Relaxed surfaces of InGdO3 (Ibca)

Miller indices refer to the conventional cell with roughly a = 10.5 Å, b = 10.5 Å, c = 10.5 Å. A slab's termination, or an adsorbate's site, needn't be the most stable one. Unless it was free, the lattice is the bulk crystal's, which may come from another functional.

A (111) slab (32 Gd, 32 In and 96 O atoms), relaxed in r2SCAN:
160
Lattice="14.83 0 0 -7.3611 12.8701 0 0 0 26.7062" pbc="T T F"
O 5.584 11.912 7.74
O -0.181 2.068 7.895
O -5.749 11.894 7.856
O 7.287 8.789 8.044
O 3.789 2.057 8.217
O 7.011 2.45 8.187
O 11.187 2.405 8.225
O 9.35 5.367 8.253
O 5.553 5.56 8.252
O 3.9 8.486 8.326
O -2.202 5.06 8.445
O -1.824 12.164 8.361
Gd 9.173 3.149 8.537
Gd 7.543 6.68 8.533
In 14.682 0.027 8.591
Gd 11.308 0.201 8.635
Gd 1.728 2.907 8.719
In 5.216 3.499 8.68
O -2.155 7.811 8.722
Gd 5.551 9.982 8.814
In 8.919 9.973 8.789
In 7.088 0.472 8.916
In -1.741 3.072 8.948
In 11.064 6.431 8.898
Gd -3.971 12.808 8.911
In 3.764 6.527 9.007
Gd -1.874 9.975 8.997
Gd -0.456 6.319 9.055
In 2.222 9.384 9.247
O 1.638 7.251 9.283
O 0.34 10.255 9.275
O 9.117 0.837 9.358
O 9.467 7.913 9.425
O 3.277 4.512 9.486
O 0.278 4.289 9.746
O -4.013 10.526 9.655
O 3.537 11.072 9.685
O 13.002 0.919 9.844
O 1.647 1.114 9.945
O 7.385 11.039 9.868
O 9.002 3.414 10.734
O 7.234 6.396 10.731
O 5.681 3.289 10.785
O 7.019 0.154 11.025
O -3.584 6.287 11.088
O 12.803 3.538 11.16
O -0.502 6.651 11.248
O 3.908 6.779 11.181
O 5.352 9.367 11.169
O -3.417 12.831 11.237
O -1.786 9.802 11.251
O 2.047 9.434 11.459
In 8.907 1.269 11.603
Gd 9.202 7.349 11.608
Gd 0.245 10.876 11.561
Gd 3.88 4.492 11.688
Gd 1.697 7.224 11.677
In -0.079 4.239 11.833
In 7.337 4.342 11.792
In -2.202 7.765 11.815
In -3.759 10.808 11.846
In 3.717 10.758 11.84
In 2.031 0.941 12.028
Gd 12.892 1.372 12.007
Gd 10.817 4.172 11.952
In 5.78 7.458 12.032
Gd 7.081 10.658 12.029
Gd 5.445 1.379 12.104
O 0.219 2.097 12.332
O -5.715 11.665 12.343
O 5.326 12.045 12.404
O 1.993 12.163 12.393
O 1.833 5.094 12.528
O -4.06 8.755 12.519
O 10.695 1.938 12.591
O 3.489 2.495 12.659
O 7.683 8.534 12.749
O 5.725 5.323 12.826
O 8.996 5.393 12.829
O 7.462 2.373 12.9
O -0.209 10.606 13.806
O -1.743 7.586 13.877
O 1.528 7.656 13.88
O -0.43 4.445 13.957
O 3.764 10.484 14.047
O -3.442 11.041 14.115
O 11.314 4.224 14.187
O 5.42 7.885 14.178
O 5.261 0.816 14.313
O 1.928 0.934 14.303
O 12.968 1.314 14.363
O 7.034 10.882 14.374
Gd 1.809 11.6 14.602
Gd 0.172 2.321 14.677
In 1.473 5.521 14.675
Gd -5.639 11.607 14.699
In 5.222 12.038 14.678
Gd -3.564 8.807 14.754
In 3.536 2.221 14.867
In 11.012 2.171 14.86
In 9.455 5.214 14.891
In -0.083 8.637 14.914
In 7.332 8.74 14.873
Gd 5.556 5.755 15.029
Gd 3.374 8.487 15.019
Gd 7.008 2.103 15.145
Gd -1.949 5.63 15.098
In -1.654 11.71 15.103
O 5.206 3.545 15.247
O 10.67 0.148 15.469
O 9.039 3.176 15.455
O 1.901 3.612 15.537
O 3.346 6.2 15.525
O 7.755 6.328 15.458
O 9.28 9.441 15.546
O 10.838 6.692 15.618
O 0.234 12.825 15.681
O 1.572 9.69 15.921
O 0.019 6.583 15.975
O -1.749 9.565 15.972
O -0.132 1.94 16.839
O 5.606 11.864 16.761
O -5.749 12.06 16.863
O 3.717 1.907 17.021
O 6.976 8.69 16.96
O 11.266 2.453 17.052
O 3.976 8.467 17.22
O -2.214 5.065 17.281
O -1.864 12.141 17.348
O 6.913 2.724 17.431
O 5.615 5.728 17.423
In 5.031 3.595 17.459
Gd 9.127 3.004 17.709
In 3.489 6.452 17.699
Gd 7.709 6.66 17.651
Gd 11.224 0.171 17.795
In 11.019 6.548 17.808
In 8.994 9.907 17.758
In 0.165 12.507 17.79
In -1.666 3.006 17.917
Gd 1.702 2.997 17.892
O 9.408 5.168 17.984
In 2.037 9.479 18.026
Gd 5.525 10.072 17.987
In 14.762 0.082 18.115
Gd -4.054 12.778 18.071
Gd -0.289 6.299 18.174
Gd -1.92 9.83 18.169
O 9.078 0.815 18.346
O 9.455 7.919 18.261
O 3.354 4.493 18.38
O 1.7 7.418 18.455
O -2.097 7.612 18.453
O 0.242 10.529 18.52
O -3.933 10.574 18.482
O 3.464 10.922 18.489
O -0.034 4.19 18.662
O 7.434 10.911 18.811
O 13.002 1.085 18.851
O 1.67 1.067 18.966
